Relaxed crystal structures

K3Bi2Br9 (P1), relaxed in r2SCAN+rVV10:
{"group": "P1", "cell": {"a": 7.983, "b": 7.48, "c": 10.726, "alpha": 71.8, "beta": 113.93, "gamma": 122.1}, "sites": [["K", "1a", 0.72, 0.333, 0.161], ["K", "1a", 0.2848, 0.7741, 0.8987], ["K", "1a", 0.3254, 0.3932, 0.5027], ["Bi", "1a", 0.0884, 0.1015, 0.0928], ["Bi", "1a", 0.7989, 0.076, 0.6946], ["Br", "1a", 0.2836, -0.153, 0.2091], ["Br", "1a", -0.1506, 0.3346, -0.0984], ["Br", "1a", 0.7182, 0.7525, -0.0581], ["Br", "1a", 0.9164, 0.0048, 0.2907], ["Br", "1a", -0.0924, 0.4029, 0.4866], ["Br", "1a", 0.4234, 0.4632, 0.2069], ["Br", "1a", 0.3819, -0.0499, 0.5925], ["Br", "1a", 0.7995, 0.779, 0.6023], ["Br", "1a", 0.2596, 0.2256, 0.8456]]}

K3Bi2Br9 (R32), relaxed in r2SCAN+rVV10:
{"group": "R32", "cell": {"a": 7.724, "c": 32.519}, "sites": [["K", "6c", 0, 0, 0.2812], ["K", "3b", 0, 0, 0.5], ["Bi", "6c", 0, 0, 0.0626], ["Br", "9d", 0.2929, 0, 0], ["Br", "18f", 0.6961, -0.0004, 0.1066]]}

K3Bi2Br9 (P321), relaxed in r2SCAN+rVV10:
{"group": "P321", "cell": {"a": 7.767, "c": 9.982}, "sites": [["K", "1a", 0, 0, 0], ["K", "2d", "1/3", "2/3", 0.2781], ["Bi", "2d", "1/3", "2/3", 0.8102], ["Br", "3e", 0.4157, 0, 0], ["Br", "6g", 0.2345, 0.3248, 0.6752]]}
